Relaxed point defects in CuLi3Si2Sr2O8 (P21212)

Each is one defect in a periodic cell, named by the atoms that it adds and removes. Nearby atoms may have rearranged, and its site needn't be the most stable one. Unless it was free, the lattice is the bulk crystal's, which may come from another functional.

O in place of one Si atom (Cu8Li24O65Si15Sr16, charge -2), loosely relaxed in r2SCAN:
128
Lattice="-10.4315 0 0 -5.2158 10.3979 0 0 0 -13.4114" pbc="T T T"
Cu -13.013 7.787 -13.26
Cu -10.451 10.323 -13.263
Cu -5.171 5.231 -13.223
Cu -7.822 7.765 -13.205
O -8.691 0.868 -12.688
O -3.64 0.86 -12.552
O -3.5 6.123 -12.611
O -8.738 6.163 -12.584
O -6.746 4.302 -12.53
O -6.92 9.343 -12.522
O -12.067 9.377 -12.54
O -12.042 4.233 -12.43
Sr -10.379 2.532 -11.794
Sr -5.156 2.586 -11.677
Sr -10.401 7.735 -11.653
Si -13.016 5.19 -11.576
Si -7.81 5.189 -11.623
Sr -5.214 7.789 -11.644
Si -13.027 10.379 -11.637
Si -7.842 10.374 -11.608
O -6.873 0.948 -10.707
O -1.686 0.919 -10.659
O -8.74 4.249 -10.665
O -6.888 6.158 -10.651
O -14 9.464 -10.688
O -3.583 4.285 -10.647
O -12.122 6.184 -10.63
O -8.782 9.432 -10.628
Li -0.021 0.028 -10.005
Li -7.83 2.607 -10.024
Li -2.545 2.609 -10.045
Li -10.444 5.129 -10.044
Li -5.245 5.19 -10.016
Li -13.039 7.816 -10.001
Li -7.827 7.801 -10.02
Li -10.423 10.387 -10.035
O -9.476 1.649 -9.3
O -4.266 1.66 -9.325
O -11.391 3.553 -9.27
O -6.166 3.552 -9.307
O -9.499 6.836 -9.319
O -4.279 6.858 -9.316
O -11.384 8.747 -9.308
O -6.172 8.753 -9.317
Sr -2.613 0.01 -8.351
Si -5.209 2.604 -8.367
Sr -7.845 5.198 -8.359
Si -10.436 7.789 -8.364
Si -5.229 7.805 -8.366
Sr -7.82 0.011 -8.348
Si -10.427 2.595 -8.344
Sr -2.615 5.199 -8.339
O -0.943 1.633 -7.405
O -6.159 1.657 -7.419
O -9.47 3.546 -7.405
O -4.264 3.545 -7.408
O -11.382 6.841 -7.411
O -6.184 6.859 -7.417
O -9.472 8.732 -7.418
O -14.712 8.757 -7.423
Li -10.417 0.038 -6.693
Li -5.223 0.006 -6.704
Li -7.854 2.598 -6.698
Li -2.543 2.595 -6.666
Li -10.443 5.134 -6.673
Li -5.231 5.196 -6.711
Li -13.051 7.815 -6.701
Li -7.833 7.804 -6.689
O -3.584 6.152 -6.089
O -12.073 9.441 -6.106
O -8.731 0.938 -6.049
O -3.559 0.948 -6.008
O -12.106 4.252 -5.973
O -6.885 4.258 -5.998
O -8.79 6.148 -6.002
O -6.877 9.461 -5.994
Sr -5.227 2.593 -5.081
Si -2.653 5.229 -5.087
Sr -10.459 7.816 -5.091
Sr -5.214 7.822 -5.087
Si -13.005 10.38 -5.094
Si -7.826 5.218 -5.045
Si -7.841 10.396 -5.039
Sr -10.359 2.532 -4.822
O -6.728 0.855 -4.19
O -3.668 4.323 -4.161
O -12.167 6.245 -4.177
O -13.916 9.335 -4.218
O -1.716 0.946 -4.065
O -8.75 4.294 -4.062
O -6.867 6.186 -4.13
O -8.801 9.425 -4.125
Li -13.046 7.833 -3.451
Li -7.85 2.58 -3.351
Li -2.655 2.603 -3.42
Li -5.277 5.226 -3.431
Li -10.426 5.251 -3.441
Li -7.839 7.806 -3.391
Li -10.41 10.364 -3.385
Li -10.433 0.06 -3.338
O -9.234 1.421 -3.034
O -11.629 3.813 -3.001
O -4.314 6.91 -2.79
O -4.269 1.636 -2.726
O -6.121 3.569 -2.673
O -9.477 6.838 -2.747
O -11.404 8.692 -2.698
O -6.2 8.776 -2.708
Sr -7.851 0.033 -1.814
Si -5.167 2.599 -1.766
Sr -2.736 5.344 -1.815
Si -10.42 7.765 -1.783
Si -5.254 7.804 -1.803
Sr -2.608 0.013 -1.66
Sr -7.838 5.162 -1.693
O -11.45 3.667 -1.524
O -6.16 6.819 -0.862
O -6.115 1.666 -0.786
O -4.162 3.502 -0.809
O -11.317 6.766 -0.807
O -14.713 8.709 -0.812
O -9.481 8.718 -0.842
Cu -2.375 2.668 -0.405
Cu -10.438 4.999 -0.377
O -1.128 1.343 -0.179
Cu -7.733 2.566 -0.166
O -9.161 3.694 -0.164
Cu -5.203 10.322 -0.2

O in place of one Si atom (Cu8Li24O65Si15Sr16, charge -4), relaxed in r2SCAN:
128
Lattice="-10.4315 0 0 -5.2158 10.3979 0 0 0 -13.4114" pbc="T T T"
Cu -7.8 2.618 -13.297
Cu -5.241 10.395 -13.282
Cu -10.41 5.194 -13.244
Cu -5.341 0.028 -13.146
Cu -5.102 5.178 -13.146
Cu -13.027 7.802 -13.085
O -8.76 0.934 -12.774
O -12.111 4.277 -12.821
O -3.562 0.853 -12.671
O -3.446 6.083 -12.652
O -6.854 4.298 -12.638
O -8.782 6.137 -12.587
O -6.86 9.401 -12.608
O -12.209 9.528 -12.604
Sr -10.426 2.597 -11.663
Sr -5.136 2.602 -11.668
Sr -5.146 7.711 -11.72
Sr -10.471 7.879 -11.733
Si -7.825 10.343 -11.666
Si -7.805 5.216 -11.631
Si -12.818 5.009 -11.455
Si -8.027 0.188 -11.439
O -6.669 0.899 -10.788
O -3.768 4.366 -10.784
O -12.109 6.374 -10.806
O -13.953 9.243 -10.751
O -1.673 0.893 -10.748
O -8.716 4.263 -10.686
O -6.864 6.179 -10.716
O -8.76 9.412 -10.707
O -11.821 4.025 -10.344
O -9.032 1.198 -10.244
Li -10.414 5.285 -10.186
Li -5.209 10.317 -10.169
Li -7.776 2.603 -10.129
Li -5.22 5.217 -9.969
Li -13.037 7.771 -10
Li -7.809 7.789 -10.017
Li -10.422 10.387 -10.016
Li -2.413 2.474 -9.901
O -4.312 1.632 -9.312
O -6.192 3.543 -9.306
O -9.48 6.879 -9.326
O -6.145 8.719 -9.309
O -4.238 6.786 -9.2
O -11.388 8.794 -9.227
Sr -7.889 0.066 -8.383
Sr -2.579 0.057 -8.358
Si -5.239 2.596 -8.364
Sr -12.886 4.978 -8.355
Sr -7.883 5.153 -8.305
Si -10.424 7.803 -8.349
Si -5.205 7.78 -8.337
O -1.599 2.346 -8.188
O -6.188 1.654 -7.395
O -4.323 3.555 -7.39
O -11.348 6.823 -7.398
O -6.179 6.874 -7.37
O -9.462 8.737 -7.39
O -14.704 8.753 -7.386
O -1.068 1.448 -7.123
O -9.263 3.755 -7.11
Li -13.037 7.762 -6.755
Li -2.639 2.586 -6.679
Li -7.835 2.674 -6.688
Li -10.341 5.185 -6.67
Li -5.182 5.225 -6.734
Li -7.812 7.821 -6.693
Li -5.206 10.339 -6.676
Li -10.454 10.385 -6.733
O -8.769 0.885 -6.009
O -3.639 0.897 -5.958
O -3.563 6.168 -5.953
O -12.078 9.42 -5.984
O -12.113 4.278 -5.941
O -6.745 4.339 -5.9
O -8.694 6.269 -5.881
O -6.892 9.411 -5.935
Sr -10.364 2.662 -5.261
Sr -5.212 2.613 -5.057
Si -13.048 5.224 -4.996
Si -7.782 5.23 -4.994
Sr -10.425 7.804 -5.048
Sr -5.223 7.781 -5.036
Si -13.032 10.372 -5.039
Si -7.844 10.396 -5.023
O -6.871 0.949 -4.112
O -1.68 0.96 -4.089
O -3.566 4.268 -4.053
O -12.094 6.182 -4.06
O -13.977 9.426 -4.084
O -8.728 4.273 -4.047
O -6.847 6.16 -3.99
O -8.782 9.45 -4.048
Li -10.428 0.042 -3.414
Li -5.242 0.011 -3.383
Li -7.833 2.577 -3.377
Li -2.555 2.636 -3.399
Li -10.437 5.188 -3.38
Li -5.204 5.2 -3.361
Li -13.038 7.802 -3.354
Li -7.824 7.791 -3.394
O -9.466 1.637 -2.75
O -4.273 1.643 -2.753
O -9.485 6.852 -2.759
O -6.165 8.757 -2.762
O -11.368 3.572 -2.739
O -6.148 3.555 -2.724
O -4.268 6.857 -2.708
O -11.368 8.767 -2.709
Si -10.416 2.602 -1.83
Si -5.212 2.584 -1.798
Si -10.416 7.794 -1.794
Si -5.236 7.811 -1.794
Sr -2.622 0.005 -1.738
Sr -7.818 5.18 -1.717
Sr -13.038 5.24 -1.595
Sr -13.058 10.36 -1.602
O -0.948 1.641 -0.896
O -6.177 1.651 -0.867
O -9.459 3.531 -0.873
O -4.259 3.487 -0.821
O -11.333 6.856 -0.837
O -6.192 6.86 -0.848
O -9.453 8.725 -0.837
O -14.761 8.754 -0.829
Cu -7.824 7.785 -0.212
Cu -2.579 2.565 -0.069

O in place of one Si atom (Cu8Li24O65Si15Sr16, charge -6), relaxed in r2SCAN:
128
Lattice="-10.4315 0 0 -5.2158 10.3979 0 0 0 -13.4114" pbc="T T T"
Cu -5.232 0.024 -13.321
Cu -2.624 2.467 -13.191
Cu -12.941 7.764 -13.223
O -1.335 0.683 -12.901
O -8.693 0.869 -12.621
O -3.499 6.15 -12.596
O -12.152 4.196 -12.473
O -12.042 9.397 -12.528
O -3.696 0.892 -12.431
O -6.746 4.399 -12.437
O -8.651 6.288 -12.449
O -7.094 8.872 -11.974
Sr -10.409 2.526 -11.909
Sr -5.233 2.661 -11.727
Si -2.465 0.011 -11.632
Si -13.037 5.205 -11.573
Sr -5.134 7.721 -11.559
Sr -10.262 7.874 -11.637
Si -13.007 10.387 -11.617
Si -7.777 5.273 -11.532
O -6.861 0.958 -10.677
O -12.072 6.174 -10.671
O -8.742 4.288 -10.636
O -3.613 4.346 -10.609
O -13.943 9.448 -10.644
O -1.676 0.928 -10.471
O -6.833 6.162 -10.504
O -8.837 9.615 -10.536
Li -7.672 8.005 -10.271
Li -2.569 2.604 -10.063
Li -10.429 5.162 -10.065
Li -10.445 0.041 -10
Li -5.181 0.102 -10.05
Li -7.857 2.622 -10.026
Li -12.958 7.801 -9.994
Li -5.243 5.187 -9.928
O -9.446 1.655 -9.297
O -4.282 1.717 -9.323
O -11.372 3.562 -9.297
O -6.212 3.564 -9.279
O -9.479 6.854 -9.349
O -4.223 6.892 -9.275
O -11.364 8.761 -9.304
O -6.115 8.777 -9.227
Sr -2.623 0.015 -8.385
Si -10.422 2.601 -8.363
Si -5.242 2.613 -8.363
Si -10.399 7.801 -8.386
Sr -7.837 5.248 -8.337
Sr -2.618 5.214 -8.278
Si -5.181 7.807 -8.303
Sr -13.046 10.342 -8.333
O -6.184 1.636 -7.436
O -0.922 1.628 -7.419
O -9.456 3.55 -7.421
O -4.304 3.53 -7.395
O -11.314 6.835 -7.436
O -6.132 6.829 -7.383
O -9.443 8.732 -7.424
O -14.696 8.753 -7.338
Li -5.221 0.022 -6.755
Li -10.427 0.021 -6.677
Li -7.854 2.582 -6.716
Li -2.566 2.604 -6.705
Li -10.466 5.168 -6.693
Li -7.754 7.811 -6.725
Li -5.129 5.118 -6.589
Li -12.835 7.552 -6.339
O -12.112 4.234 -6.22
O -8.725 0.91 -6.074
O -3.571 0.91 -6.065
O -3.544 6.02 -6.067
O -12.025 9.452 -6.123
O -6.895 4.234 -5.99
O -8.733 6.173 -6.017
O -6.87 9.416 -6.005
Si -2.602 0.003 -5.087
Sr -5.096 7.702 -5.096
Sr -10.326 7.904 -5.112
Si -12.993 10.356 -5.121
Sr -5.215 2.571 -5.038
Si -12.866 5.078 -4.957
Si -7.797 5.228 -5.04
Sr -10.411 2.643 -4.88
O -12.132 6.553 -4.529
O -6.75 0.837 -4.207
O -1.667 0.984 -4.198
O -3.762 4.299 -4.234
O -13.885 9.307 -4.24
O -8.763 4.346 -4.069
O -6.836 6.187 -4.124
O -8.747 9.491 -4.093
O -11.81 4.271 -3.767
Li -10.393 0.037 -3.51
Li -10.393 5.369 -3.523
Li -7.94 2.618 -3.377
Li -2.481 2.726 -3.363
Li -5.196 5.174 -3.373
Li -12.981 7.769 -3.399
Li -7.748 7.89 -3.338
Li -10.424 10.387 -3.346
O -9.305 1.437 -3.091
O -6.285 3.52 -2.808
O -9.441 6.936 -2.788
O -6.044 8.767 -2.837
O -4.461 1.613 -2.724
O -4.212 6.801 -2.746
O -11.371 8.771 -2.679
Sr -7.911 0.068 -1.861
Si -5.16 7.789 -1.874
Si -5.345 2.621 -1.806
Si -10.377 7.836 -1.793
Sr -2.466 0.356 -1.75
Sr -7.861 5.172 -1.685
O -2.034 2.608 -1.62
Sr -2.521 4.856 -1.642
O -6.172 6.902 -0.932
O -14.596 8.676 -0.897
O -6.275 1.663 -0.81
O -4.562 3.647 -0.824
O -11.287 6.84 -0.833
O -9.436 8.793 -0.848
O -9.355 3.719 -0.352
Cu -7.897 2.596 -0.326
Cu -10.383 5.234 -0.309
Cu -7.752 7.924 -0.205
Cu -5.218 10.014 -0.104
Cu -5.246 5.335 -0.016

O in place of one Si atom (Cu8Li24O65Si15Sr16, charge -3, atomic moments summing to 1 μB), loosely relaxed in r2SCAN:
128
Lattice="-10.4315 0 0 -5.2158 10.3979 0 0 0 -13.4114" pbc="T T T"
Cu -13.01 7.796 -13.282
Cu -5.16 5.247 -13.224
Cu -7.813 7.774 -13.202
Cu -10.47 10.304 -13.246
O -8.682 0.843 -12.634
O -3.49 6.138 -12.609
O -3.676 0.813 -12.504
O -12.048 4.24 -12.459
O -8.7 6.189 -12.522
O -12.06 9.354 -12.503
O -6.687 4.344 -12.438
O -6.938 9.311 -12.429
Sr -10.363 2.521 -11.86
Sr -5.17 2.573 -11.692
Si -13.012 5.192 -11.587
Si -7.784 5.209 -11.575
Sr -10.385 7.724 -11.643
Sr -5.209 7.805 -11.646
Si -13.02 10.361 -11.604
Si -7.857 10.357 -11.562
O -6.862 0.926 -10.669
O -3.578 4.283 -10.657
O -1.7 0.926 -10.633
O -8.729 4.256 -10.638
O -12.114 6.174 -10.633
O -6.882 6.179 -10.575
O -13.984 9.441 -10.646
O -8.796 9.43 -10.557
Li -2.539 2.609 -10.057
Li -10.433 5.109 -10.05
Li -0.022 0.036 -10.021
Li -7.835 2.603 -10.037
Li -5.249 5.183 -10.031
Li -13.03 7.807 -9.997
Li -7.817 7.812 -10.007
Li -10.423 10.385 -10.02
O -9.475 1.646 -9.293
O -4.26 1.664 -9.312
O -6.168 3.548 -9.297
O -11.393 3.553 -9.265
O -9.503 6.827 -9.301
O -4.274 6.857 -9.304
O -11.389 8.736 -9.293
O -6.16 8.764 -9.3
Si -5.209 2.603 -8.361
Si -10.437 7.784 -8.351
Si -5.223 7.807 -8.356
Sr -7.82 0.005 -8.343
Sr -2.611 0.011 -8.338
Si -10.427 2.594 -8.344
Sr -7.841 5.198 -8.347
Sr -2.614 5.201 -8.343
O -0.941 1.637 -7.398
O -6.155 1.654 -7.41
O -9.472 3.544 -7.4
O -4.267 3.55 -7.403
O -11.384 6.839 -7.397
O -6.183 6.864 -7.407
O -9.476 8.73 -7.404
O -14.706 8.755 -7.41
Li -10.415 0.037 -6.695
Li -5.225 0.009 -6.692
Li -7.852 2.596 -6.7
Li -2.546 2.602 -6.668
Li -10.447 5.139 -6.676
Li -5.23 5.199 -6.708
Li -13.049 7.816 -6.69
Li -7.834 7.802 -6.686
O -8.726 0.934 -6.063
O -3.591 6.161 -6.108
O -12.07 9.443 -6.104
O -3.556 0.953 -6.006
O -12.118 4.264 -5.993
O -6.889 4.259 -6.001
O -8.794 6.149 -6.003
O -6.878 9.46 -5.997
Sr -5.229 2.597 -5.078
Si -2.662 5.24 -5.102
Sr -10.464 7.814 -5.086
Sr -5.212 7.824 -5.087
Si -13.007 10.384 -5.094
Si -7.83 5.218 -5.046
Si -7.84 10.394 -5.039
Sr -10.361 2.532 -4.847
O -6.721 0.852 -4.196
O -3.692 4.345 -4.185
O -12.185 6.267 -4.196
O -13.912 9.329 -4.225
O -1.713 0.937 -4.066
O -8.75 4.296 -4.063
O -6.868 6.19 -4.142
O -8.805 9.422 -4.134
Li -2.642 2.586 -3.408
Li -10.422 5.235 -3.421
Li -5.287 5.235 -3.432
Li -13.049 7.837 -3.445
Li -7.843 7.804 -3.388
Li -10.405 10.368 -3.381
Li -10.448 0.065 -3.323
Li -7.858 2.599 -3.334
O -9.225 1.41 -3.095
O -11.659 3.826 -3.127
O -9.483 6.845 -2.76
O -4.313 6.908 -2.799
O -4.268 1.637 -2.737
O -6.112 3.575 -2.702
O -11.402 8.703 -2.704
O -6.206 8.757 -2.737
Sr -7.86 0.045 -1.823
Si -5.173 2.603 -1.781
Sr -2.733 5.331 -1.836
Si -10.425 7.767 -1.789
Si -5.253 7.808 -1.815
Sr -7.839 5.165 -1.653
Sr -2.599 0.007 -1.626
O -11.454 3.655 -1.638
O -6.149 6.827 -0.864
O -6.116 1.656 -0.81
O -4.178 3.508 -0.819
O -11.335 6.774 -0.825
O -14.699 8.717 -0.842
O -9.486 8.711 -0.843
Cu -2.378 2.688 -0.434
Cu -10.484 4.98 -0.417
Cu -7.757 2.543 -0.298
Cu -15.601 10.354 -0.309
O -1.167 1.316 -0.177
O -9.132 3.732 -0.173

O in place of one Si atom (Cu8Li24O65Si15Sr16, charge -5, atomic moments summing to 1 μB), loosely relaxed in r2SCAN:
128
Lattice="-10.4315 0 0 -5.2158 10.3979 0 0 0 -13.4114" pbc="T T T"
Cu -5.154 0.055 -13.398
Cu -5.165 5.292 -13.345
Cu -12.964 7.8 -13.234
O -1.581 0.838 -13.008
O -8.823 0.814 -12.601
O -6.787 4.462 -12.566
O -3.478 6.144 -12.639
O -12.062 9.438 -12.558
O -12.165 4.187 -12.507
O -8.66 6.359 -12.428
O -3.821 1.025 -12.225
O -6.943 9.031 -12.03
Sr -10.456 2.563 -11.909
Si -2.514 0.068 -11.617
Sr -5.372 2.724 -11.632
Si -2.602 5.188 -11.595
Si -7.779 5.296 -11.571
Sr -5.102 7.705 -11.559
Sr -10.341 7.867 -11.634
Si -13.053 10.377 -11.624
O -6.918 0.976 -10.702
O -8.723 4.283 -10.685
O -12.092 6.168 -10.679
O -3.626 4.335 -10.637
O -13.936 9.414 -10.628
O -8.809 9.565 -10.59
O -1.665 0.955 -10.494
O -6.807 6.143 -10.536
Li -7.663 7.986 -10.298
Li -5.164 0.116 -10.124
Li -10.426 5.163 -10.069
Li -0.017 0.026 -10.012
Li -7.916 2.61 -9.998
Li -2.605 2.608 -10.046
Li -12.966 7.787 -9.958
Li -5.217 5.211 -9.878
O -9.477 6.846 -9.358
O -9.459 1.643 -9.294
O -4.301 1.691 -9.302
O -11.372 3.564 -9.304
O -6.216 3.555 -9.268
O -4.222 6.874 -9.266
O -11.351 8.765 -9.312
O -6.118 8.759 -9.237
Sr -2.617 0.003 -8.393
Si -10.429 2.598 -8.366
Si -10.392 7.797 -8.392
Si -5.248 2.603 -8.342
Sr -13.038 5.205 -8.267
Sr -7.838 5.243 -8.343
Si -5.181 7.8 -8.303
Sr -13.04 10.341 -8.329
O -6.195 1.641 -7.411
O -0.934 1.63 -7.425
O -9.453 3.546 -7.431
O -4.299 3.53 -7.395
O -11.313 6.838 -7.44
O -6.127 6.815 -7.385
O -9.43 8.722 -7.43
O -14.69 8.747 -7.344
Li -5.22 0.022 -6.77
Li -10.423 0.029 -6.69
Li -7.851 2.58 -6.707
Li -2.546 2.598 -6.7
Li -10.459 5.163 -6.69
Li -7.746 7.796 -6.733
Li -5.137 5.128 -6.606
Li -12.825 7.547 -6.335
O -12.097 4.231 -6.195
O -8.732 0.91 -6.061
O -3.576 0.906 -6.09
O -12.014 9.464 -6.098
O -6.878 4.224 -5.988
O -3.542 6.003 -6.047
O -8.725 6.156 -5.995
O -6.861 9.408 -6.044
Sr -5.074 7.7 -5.102
Sr -10.316 7.901 -5.117
Si -12.986 10.373 -5.107
Si -7.807 10.396 -5.139
Sr -5.199 2.581 -5.033
Si -7.771 5.216 -5.031
Sr -10.38 2.65 -4.862
Si -12.85 5.082 -4.941
O -12.133 6.563 -4.521
O -1.651 0.984 -4.256
O -6.764 0.877 -4.189
O -3.725 4.289 -4.187
O -13.88 9.323 -4.222
O -6.8 6.179 -4.129
O -8.718 9.489 -4.119
O -8.709 4.329 -4.037
O -11.773 4.29 -3.736
Li -10.306 0.004 -3.572
Li -10.331 5.363 -3.505
Li -2.501 2.769 -3.399
Li -5.167 5.192 -3.356
Li -12.965 7.781 -3.398
Li -7.719 7.825 -3.383
Li -10.452 10.386 -3.356
Li -7.903 2.583 -3.331
O -9.308 1.433 -3.049
O -9.413 6.951 -2.765
O -6.029 8.746 -2.848
O -4.449 1.577 -2.702
O -6.189 3.568 -2.69
O -4.166 6.818 -2.675
O -11.359 8.778 -2.675
Sr -2.406 0.221 -1.972
Sr -7.948 0.021 -1.818
Si -5.17 7.786 -1.836
Si -10.349 7.867 -1.784
Si -5.312 2.565 -1.749
O -2.006 2.585 -1.656
Sr -7.854 5.168 -1.657
Sr -2.471 4.898 -1.635
O -6.185 6.868 -0.934
O -9.392 8.857 -0.875
O -6.311 1.64 -0.797
O -11.243 6.891 -0.788
O -14.707 8.715 -0.805
O -4.421 3.448 -0.674
Cu -7.954 2.559 -0.352
O -9.377 3.723 -0.349
Cu -10.376 5.257 -0.272
Cu -2.862 2.23 -0.083
Cu -7.728 7.957 -0.142
Cu -5.363 10.115 -0.057

Li in place of one O atom (Cu8Li25O63Si16Sr16, charge +1), loosely relaxed in r2SCAN:
128
Lattice="-10.4315 0 0 -5.2158 10.3979 0 0 0 -13.4114" pbc="T T T"
Cu -2.588 2.583 -13.366
Cu -7.846 7.794 -13.158
Cu -13.049 7.83 -13.083
O -7.096 4.162 -12.678
O -12.178 9.49 -12.688
O -3.542 0.967 -12.556
O -8.729 1.102 -12.636
O -11.982 4.221 -12.589
O -3.421 6.155 -12.643
O -6.912 9.442 -12.58
O -8.832 6.209 -12.521
Li -10.437 5.258 -11.897
Sr -5.309 2.6 -11.797
Si -7.855 0.076 -11.688
Si -12.973 5.165 -11.66
Si -7.879 5.18 -11.653
Sr -5.234 7.776 -11.689
Sr -10.431 7.978 -11.676
Si -7.845 10.39 -11.599
Sr -10.527 2.428 -11.55
O -3.551 4.266 -10.754
O -11.913 6.051 -10.757
O -14.034 9.521 -10.762
O -6.856 0.94 -10.726
O -8.957 4.31 -10.747
O -6.84 6.03 -10.725
O -8.801 9.464 -10.654
O -1.67 0.882 -10.622
Li -13.034 7.824 -10.053
Li -5.209 0.059 -9.982
Li -7.843 2.585 -10.034
Li -2.685 2.581 -10.015
Li -5.195 5.157 -10.038
Li -7.829 7.77 -10.042
Li -5.224 10.328 -9.958
Li -10.411 5.179 -9.66
O -4.225 6.856 -9.36
O -9.485 1.642 -9.299
O -4.261 1.651 -9.321
O -11.435 3.497 -9.262
O -6.189 3.52 -9.345
O -9.431 6.865 -9.288
O -11.384 8.732 -9.327
O -6.174 8.693 -9.335
Sr -7.809 0 -8.352
Si -5.223 2.593 -8.383
Si -10.416 7.802 -8.366
Si -5.19 7.778 -8.388
Si -10.436 2.577 -8.33
Sr -7.769 5.197 -8.342
Sr -2.629 5.19 -8.334
Sr -7.818 10.385 -8.33
O -6.156 1.639 -7.42
O -0.91 1.616 -7.359
O -9.478 3.569 -7.435
O -4.28 3.557 -7.436
O -11.363 6.821 -7.44
O -6.11 6.819 -7.423
O -14.681 8.747 -7.446
O -9.498 8.763 -7.4
Li -5.208 0.002 -6.695
Li -7.805 2.591 -6.711
Li -2.581 2.591 -6.708
Li -10.412 5.197 -6.685
Li -5.195 5.188 -6.688
Li -13.008 7.795 -6.718
Li -7.802 7.793 -6.72
Li -15.626 10.391 -6.681
O -8.739 0.954 -5.983
O -3.522 0.961 -6.005
O -12.068 4.234 -6.012
O -6.856 4.23 -6.036
O -3.521 6.139 -5.998
O -8.735 6.154 -6.018
O -12.084 9.431 -5.996
O -6.873 9.423 -5.984
Sr -5.189 2.584 -5.069
Si -12.999 5.187 -5.05
Si -7.782 5.195 -5.082
Sr -10.407 7.807 -5.066
Sr -5.169 7.807 -5.083
Si -2.589 0.006 -5.043
Sr -10.399 2.595 -5.043
Si -13.013 10.391 -5.035
O -6.792 6.135 -4.158
O -6.826 0.917 -4.078
O -1.618 0.933 -4.091
O -3.519 4.245 -4.095
O -8.724 4.263 -4.108
O -12.038 6.128 -4.105
O -13.973 9.453 -4.08
O -8.778 9.483 -4.088
Li -7.78 7.855 -3.507
Li -7.778 2.602 -3.394
Li -2.573 2.578 -3.389
Li -10.371 5.211 -3.411
Li -5.129 5.191 -3.443
Li -13.017 7.792 -3.402
Li -15.621 10.387 -3.364
Li -10.407 10.386 -3.344
O -9.339 6.922 -2.806
O -9.421 1.67 -2.702
O -4.199 1.684 -2.713
O -11.336 3.534 -2.693
O -6.123 3.54 -2.731
O -4.23 6.865 -2.697
O -6.173 8.696 -2.71
O -11.412 8.609 -2.635
Sr -7.655 5.332 -1.876
Si -5.186 2.594 -1.779
Sr -13.018 5.215 -1.753
Si -10.362 7.687 -1.782
Si -5.185 7.807 -1.762
Sr -7.778 0.004 -1.707
Si -10.368 2.595 -1.732
Sr -7.808 10.356 -1.729
O -11.084 6.501 -0.887
O -6.105 1.645 -0.809
O -0.922 1.636 -0.796
O -4.271 3.559 -0.773
O -9.534 8.7 -0.763
O -14.703 8.78 -0.8
Cu -10.199 4.703 -0.696
O -6.079 6.859 -0.733
Cu -5.171 0.007 -0.308
Cu -5.192 5.192 -0.268
Cu -10.411 0.006 -0.218
Cu -8.555 3.028 -0.2

Li in place of one O atom (Cu8Li25O63Si16Sr16, charge -1), loosely relaxed in r2SCAN:
128
Lattice="-10.4315 0 0 -5.2158 10.3979 0 0 0 -13.4114" pbc="T T T"
Cu -2.612 2.578 -13.27
Cu -13.04 7.788 -13.317
Cu -7.75 7.819 -13.211
Li -8.809 4.216 -13.022
O -3.55 0.937 -12.59
O -12.195 4.229 -12.556
O -3.575 6.174 -12.557
O -12.103 9.411 -12.553
O -6.875 9.473 -12.596
O -8.812 0.862 -12.488
O -8.592 6.225 -12.482
O -6.728 4.403 -12.397
Sr -10.494 2.526 -11.668
Sr -5.273 2.586 -11.74
Sr -10.423 7.729 -11.745
Si -2.654 5.204 -11.595
Sr -5.19 7.839 -11.644
Si -13.034 10.353 -11.576
Si -7.835 10.389 -11.619
Si -7.681 5.323 -11.457
O -6.851 0.923 -10.673
O -1.67 0.921 -10.66
O -8.753 4.29 -10.739
O -12.092 6.129 -10.676
O -8.787 9.44 -10.687
O -3.61 4.28 -10.638
O -13.961 9.416 -10.598
O -6.821 6.227 -10.436
Li -7.831 2.605 -10.053
Li -10.411 -0.001 -9.975
Li -2.654 2.612 -10.033
Li -10.423 5.181 -10.037
Li -13.008 7.786 -9.994
Li -7.837 7.837 -9.955
Li -10.429 10.378 -10.034
Li -5.202 5.193 -9.945
O -9.475 1.656 -9.3
O -4.276 1.653 -9.317
O -11.383 3.538 -9.316
O -6.203 3.537 -9.29
O -9.484 6.829 -9.309
O -4.232 6.87 -9.267
O -11.373 8.738 -9.307
O -6.146 8.783 -9.276
Si -10.432 2.601 -8.353
Si -5.225 2.598 -8.363
Si -10.424 7.789 -8.364
Sr -7.807 0.002 -8.34
Sr -2.611 0.021 -8.344
Sr -13.024 5.197 -8.341
Sr -7.824 5.202 -8.284
Si -5.2 7.817 -8.337
O -6.154 1.646 -7.393
O -0.951 1.653 -7.405
O -9.488 3.555 -7.403
O -4.269 3.556 -7.421
O -11.371 6.849 -7.399
O -6.151 6.868 -7.384
O -9.464 8.739 -7.421
O -14.692 8.767 -7.375
Li -10.429 0.025 -6.698
Li -7.831 2.596 -6.693
Li -2.599 2.603 -6.692
Li -10.433 5.189 -6.69
Li -5.193 5.212 -6.7
Li -13.034 7.802 -6.708
Li -7.81 7.816 -6.701
Li -10.423 10.394 -6.706
O -8.759 0.958 -6.007
O -3.559 0.951 -6.02
O -12.092 4.254 -6.016
O -6.863 4.257 -6.009
O -8.759 6.154 -6.015
O -3.547 6.159 -6.005
O -12.083 9.45 -6.009
O -6.883 9.454 -6.012
Si -7.812 0.008 -5.057
Si -2.617 0.003 -5.058
Sr -5.214 2.595 -5.059
Si -13.031 5.201 -5.058
Si -7.811 5.209 -5.059
Sr -10.42 7.789 -5.067
Sr -5.212 7.827 -5.073
Sr -10.426 2.613 -4.988
O -6.858 0.94 -4.097
O -1.672 0.942 -4.111
O -8.753 4.275 -4.098
O -3.56 4.259 -4.115
O -12.081 6.143 -4.105
O -6.856 6.162 -4.119
O -13.982 9.453 -4.113
O -8.789 9.458 -4.116
Li -0.035 0.069 -3.366
Li -2.56 2.575 -3.382
Li -5.217 5.207 -3.43
Li -13.02 7.771 -3.437
Li -7.829 7.847 -3.399
Li -10.403 10.397 -3.378
Li -7.838 2.589 -3.295
Li -10.453 5.183 -3.285
O -9.534 1.683 -2.774
O -11.391 3.493 -2.75
O -6.105 3.543 -2.78
O -9.454 6.909 -2.771
O -4.256 6.894 -2.771
O -11.378 8.729 -2.773
O -4.229 1.66 -2.724
O -6.178 8.759 -2.747
Si -5.21 2.591 -1.798
Sr -7.81 5.217 -1.834
Sr -2.697 5.172 -1.783
Si -10.434 7.793 -1.81
Si -5.227 7.807 -1.817
Sr -13.052 10.31 -1.831
Sr -2.569 0.042 -1.686
Si -10.282 2.757 -1.65
O -6.16 6.834 -0.889
O -11.413 6.862 -0.864
O -6.136 1.608 -0.839
O -4.306 3.536 -0.797
O -14.736 8.74 -0.817
O -9.504 8.734 -0.819
O -0.865 1.722 -0.732
Cu -10.673 4.903 -0.556
Cu -8.136 2.329 -0.505
Cu -10.374 0.052 -0.241
Cu -10.455 10.36 -0.237
Cu -5.233 5.219 -0.109
